Relaxed crystal structures

TaSiAs (P4/nmm), relaxed in r2SCAN:
{"group": "P4/nmm", "origin": 2, "cell": {"a": 3.502, "c": 7.869}, "sites": [["Si", "2a", 0.75, 0.25, 0], ["Ta", "2c", 0.25, 0.25, 0.2546], ["As", "2c", 0.25, 0.25, 0.6126]]}

CsTa3Te3 (P63/m), relaxed in r2SCAN:
{"group": "P6_3/m", "cell": {"a": 10.428, "c": 4.783}, "sites": [["Cs", "2d", "2/3", "1/3", 0.25], ["Ta", "6h", 0.169, 0.0257, 0.25], ["Te", "6h", 0.2929, 0.3449, 0.25]]}

CsMo3Te3 (P63/m), relaxed in r2SCAN:
{"group": "P6_3/m", "cell": {"a": 10.34, "c": 4.606}, "sites": [["Cs", "2d", "2/3", "1/3", 0.25], ["Mo", "6h", 0.1572, 0.0222, 0.25], ["Te", "6h", 0.2891, 0.3369, 0.25]]}

CsTaMoReTe3 (P21/m), relaxed in r2SCAN:
{"group": "P2_1/m", "cell": {"a": 10.288, "b": 4.604, "c": 10.386, "beta": 119.28}, "sites": [["Cs", "2e", 0.6695, 0.25, 0.3335], ["Ta", "2e", 0.1566, 0.25, 0.0219], ["Mo", "2e", 0.9799, 0.25, 0.1398], ["Re", "2e", 0.8654, 0.25, 0.8411], ["Te", "2e", 0.2901, 0.25, 0.3408], ["Te", "2e", 0.662, 0.25, 0.9498], ["Te", "2e", 0.0424, 0.25, 0.7046]]}

Ta2W3Sb2 (I4/mmm), relaxed in r2SCAN:
{"group": "I4/mmm", "cell": {"a": 3.268, "c": 25.952}, "sites": [["W", "2a", 0, 0, 0], ["W", "4e", 0, 0, 0.4402], ["Ta", "4e", 0, 0, 0.1181], ["Sb", "4e", 0, 0, 0.3116]]}

Ta2W3Sn2 (I4/mmm), relaxed in r2SCAN:
{"group": "I4/mmm", "cell": {"a": 3.229, "c": 26.168}, "sites": [["W", "2a", 0, 0, 0], ["W", "4e", 0, 0, 0.4404], ["Ta", "4e", 0, 0, 0.1183], ["Sn", "4e", 0, 0, 0.3062]]}

Mg3Ta3Au4 (P4/mmm), relaxed in r2SCAN:
{"group": "P4/mmm", "cell": {"a": 3.288, "c": 16.407}, "sites": [["Ta", "1a", 0, 0, 0], ["Ta", "2h", 0.5, 0.5, 0.0957], ["Au", "2g", 0, 0, 0.1978], ["Mg", "2h", 0.5, 0.5, 0.3012], ["Au", "2g", 0, 0, 0.4019], ["Mg", "1d", 0.5, 0.5, 0.5]]}

Mg3Ta3W2Au4 (P4/mmm), relaxed in r2SCAN:
{"group": "P4/mmm", "cell": {"a": 3.258, "c": 19.679}, "sites": [["Ta", "1a", 0, 0, 0], ["W", "2h", 0.5, 0.5, 0.0828], ["Ta", "2g", 0, 0, 0.1582], ["Au", "2h", 0.5, 0.5, 0.2448], ["Mg", "2g", 0, 0, 0.3319], ["Au", "2h", 0.5, 0.5, 0.417], ["Mg", "1b", 0, 0, 0.5]]}

Mg3Ta3Pd4 (P4/mmm), relaxed in PBEsol:
{"group": "P4/mmm", "cell": {"a": 3.222, "c": 15.572}, "sites": [["Ta", "1a", 0, 0, 0], ["Ta", "2h", 0.5, 0.5, 0.1034], ["Pd", "2g", 0, 0, 0.2053], ["Mg", "2h", 0.5, 0.5, 0.3074], ["Pd", "2g", 0, 0, 0.4029], ["Mg", "1d", 0.5, 0.5, 0.5]]}

Ta3Au4Cd3 (P4/mmm), relaxed in PBEsol:
{"group": "P4/mmm", "cell": {"a": 3.308, "c": 16.428}, "sites": [["Ta", "1a", 0, 0, 0], ["Ta", "2h", 0.5, 0.5, 0.0929], ["Au", "2g", 0, 0, 0.1911], ["Cd", "2h", 0.5, 0.5, 0.2954], ["Au", "2g", 0, 0, 0.3989], ["Cd", "1d", 0.5, 0.5, 0.5]]}

Sc3Ta3Au4 (P4/mmm), relaxed in PBEsol:
{"group": "P4/mmm", "cell": {"a": 3.337, "c": 16.444}, "sites": [["Ta", "1a", 0, 0, 0], ["Ta", "2h", 0.5, 0.5, 0.0912], ["Au", "2g", 0, 0, 0.1909], ["Sc", "2h", 0.5, 0.5, 0.2942], ["Au", "2g", 0, 0, 0.397], ["Sc", "1d", 0.5, 0.5, 0.5]]}

Mg4Ta3W2Au5 (P4/mmm), relaxed in r2SCAN:
{"group": "P4/mmm", "cell": {"a": 3.263, "c": 22.896}, "sites": [["Ta", "1a", 0, 0, 0], ["W", "2h", 0.5, 0.5, 0.0711], ["Ta", "2g", 0, 0, 0.1357], ["Au", "2h", 0.5, 0.5, 0.2099], ["Mg", "2g", 0, 0, 0.2844], ["Au", "2h", 0.5, 0.5, 0.3577], ["Mg", "2g", 0, 0, 0.4284], ["Au", "1d", 0.5, 0.5, 0.5]]}

Mg4Ta3Au5 (P4/mmm), relaxed in r2SCAN:
{"group": "P4/mmm", "cell": {"a": 3.298, "c": 19.516}, "sites": [["Ta", "1a", 0, 0, 0], ["Ta", "2h", 0.5, 0.5, 0.0798], ["Au", "2g", 0, 0, 0.1651], ["Mg", "2h", 0.5, 0.5, 0.251], ["Au", "2g", 0, 0, 0.3354], ["Mg", "2h", 0.5, 0.5, 0.4172], ["Au", "1b", 0, 0, 0.5]]}

Mg4Ta2WAu5 (P4/mmm), relaxed in PBEsol:
{"group": "P4/mmm", "cell": {"a": 3.252, "c": 19.541}, "sites": [["W", "1a", 0, 0, 0], ["Ta", "2h", 0.5, 0.5, 0.0769], ["Au", "2g", 0, 0, 0.1628], ["Mg", "2h", 0.5, 0.5, 0.2489], ["Au", "2g", 0, 0, 0.3341], ["Mg", "2h", 0.5, 0.5, 0.4167], ["Au", "1b", 0, 0, 0.5]]}

Mg3Ta5Au4 (P4/mmm), relaxed in PBEsol:
{"group": "P4/mmm", "cell": {"a": 3.274, "c": 19.631}, "sites": [["Ta", "1a", 0, 0, 0], ["Ta", "2h", 0.5, 0.5, 0.0839], ["Ta", "2g", 0, 0, 0.1636], ["Au", "2h", 0.5, 0.5, 0.2478], ["Mg", "2g", 0, 0, 0.3343], ["Au", "2h", 0.5, 0.5, 0.4178], ["Mg", "1b", 0, 0, 0.5]]}

Mg3Ta2W3Au4 (P4/mmm), relaxed in r2SCAN:
{"group": "P4/mmm", "cell": {"a": 3.228, "c": 19.832}, "sites": [["W", "1a", 0, 0, 0], ["W", "2h", 0.5, 0.5, 0.079], ["Ta", "2g", 0, 0, 0.1568], ["Au", "2h", 0.5, 0.5, 0.2431], ["Mg", "2g", 0, 0, 0.3308], ["Au", "2h", 0.5, 0.5, 0.4171], ["Mg", "1b", 0, 0, 0.5]]}

Mg3Ta4ReAu4 (P4/mmm), relaxed in r2SCAN:
{"group": "P4/mmm", "cell": {"a": 3.22, "c": 20.225}, "sites": [["Re", "1a", 0, 0, 0], ["Ta", "2h", 0.5, 0.5, 0.0777], ["Ta", "2g", 0, 0, 0.1634], ["Au", "2h", 0.5, 0.5, 0.2469], ["Mg", "2g", 0, 0, 0.3338], ["Au", "2h", 0.5, 0.5, 0.4184], ["Mg", "1b", 0, 0, 0.5]]}

Mg3Ta3W2Au4 (P4/mmm), relaxed in r2SCAN:
{"group": "P4/mmm", "cell": {"a": 3.269, "c": 39.017}, "sites": [["Au", "1a", 0, 0, 0], ["Ta", "2h", 0.5, 0.5, 0.0439], ["W", "2g", 0, 0, 0.0815], ["Ta", "2h", 0.5, 0.5, 0.1232], ["W", "2g", 0, 0, 0.1648], ["Ta", "2h", 0.5, 0.5, 0.2027], ["Au", "2g", 0, 0, 0.2462], ["Mg", "2h", 0.5, 0.5, 0.2897], ["Au", "2g", 0, 0, 0.3325], ["Mg", "2h", 0.5, 0.5, 0.3741], ["Au", "2g", 0, 0, 0.4162], ["Mg", "2h", 0.5, 0.5, 0.4581], ["Au", "1b", 0, 0, 0.5]]}

Ta5Au (P4/mmm), relaxed in r2SCAN:
{"group": "P4/mmm", "cell": {"a": 3.349, "c": 9.561}, "sites": [["Au", "1a", 0, 0, 0], ["Ta", "2h", 0.5, 0.5, 0.1693], ["Ta", "2g", 0, 0, 0.33], ["Ta", "1d", 0.5, 0.5, 0.5]]}

Mg3Ta3W2Au4 (P4mm), relaxed in r2SCAN:
{"group": "P4mm", "cell": {"a": 3.268, "c": 58.334}, "sites": [["Au", "1a", 0, 0, 0], ["Mg", "1b", 0.5, 0.5, 0.0291], ["Au", "1a", 0, 0, 0.0576], ["Mg", "1b", 0.5, 0.5, 0.0853], ["Au", "1a", 0, 0, 0.1135], ["Mg", "1b", 0.5, 0.5, 0.1415], ["Au", "1a", 0, 0, 0.1695], ["Mg", "1b", 0.5, 0.5, 0.1976], ["Au", "1a", 0, 0, 0.2257], ["Mg", "1b", 0.5, 0.5, 0.2537], ["Au", "1a", 0, 0, 0.2817], ["Mg", "1b", 0.5, 0.5, 0.3098], ["Au", "1a", 0, 0, 0.3379], ["Mg", "1b", 0.5, 0.5, 0.3659], ["Au", "1a", 0, 0, 0.3939], ["Mg", "1b", 0.5, 0.5, 0.422], ["Au", "1a", 0, 0, 0.4497], ["Mg", "1b", 0.5, 0.5, 0.4783], ["Au", "1a", 0, 0, 0.5074], ["Ta", "1b", 0.5, 0.5, 0.5362], ["Ta", "1a", 0, 0, 0.5633], ["Ta", "1b", 0.5, 0.5, 0.5906], ["Au", "1a", 0, 0, 0.6177], ["Au", "1b", 0.5, 0.5, 0.6463], ["Ta", "1a", 0, 0, 0.6735], ["W", "1b", 0.5, 0.5, 0.6992], ["Ta", "1a", 0, 0, 0.7271], ["W", "1b", 0.5, 0.5, 0.7547], ["Ta", "1a", 0, 0, 0.7815], ["W", "1b", 0.5, 0.5, 0.8097], ["W", "1a", 0, 0, 0.8353], ["Ta", "1b", 0.5, 0.5, 0.8634], ["W", "1a", 0, 0, 0.8903], ["Ta", "1b", 0.5, 0.5, 0.9178], ["W", "1a", 0, 0, 0.9457], ["Ta", "1b", 0.5, 0.5, 0.9711]]}
